Computed properties of K2RbTi3P3Br6 (P-62m)

K2RbTi3P3Br6 was derived from RbTiPBr2 (P-6m2; itself a randomly generated crystal) by replacing 66.7% of the Rb by K in an ordered pattern.

Method
We optimised the atoms and lattice with plane-wave PBEsol in GPAW, keeping the symmetry. For comparison we relaxed it with the machine-learned potential SevenNet-l3i5.

Computing times, on virtual CPUs of a shared server
Method | k-points | One run
PBEsol (GPAW) | 5×5×3 | 4 min on 8 CPUs
SevenNet-l3i5 | n/a | under 1 s on 1 CPU
One run is the wall time to compute the 15-atom cell from scratch, at fixed geometry with those k-points, plus any analysis of its bands, orbitals and charges, which differs between methods.

The formation energy's elemental references include the Br2 molecule and orthorhombic P.

Structure
data_K2RbTi3P3Br6
_symmetry_space_group_name_H-M 'P-62m'
_symmetry_Int_Tables_number 189
_cell_length_a 7.227
_cell_length_b 7.227
_cell_length_c 9.319
_cell_angle_alpha 90
_cell_angle_beta 90
_cell_angle_gamma 120
loop_
_atom_site_label
_atom_site_fract_x
_atom_site_fract_y
_atom_site_fract_z
P1 0 0.6719 0
Ti1 0 0.3333 0
Br1 0 0.3483 0.2756
K1 0.3333 0.6667 0.5
Rb1 0 0 0.5

K has 6 Br at 3.15 Å; Rb has 6 Br at 3.27 Å; Ti has 2 Br at 2.57 and 3 P at 2.39 to 2.45 Å.

Properties
Method | Formation energy (eV/atom) | Volume per atom (Å³) | Bulk modulus (GPa)
PBEsol | −1.098 | 28.10 | n/a
SevenNet-l3i5 | −1.169 | 29.76 | 36

It has no band gap in PBEsol.

Stability
At 0 K, SevenNet-l3i5 finds no imaginary vibration in a supercell of 60 atoms.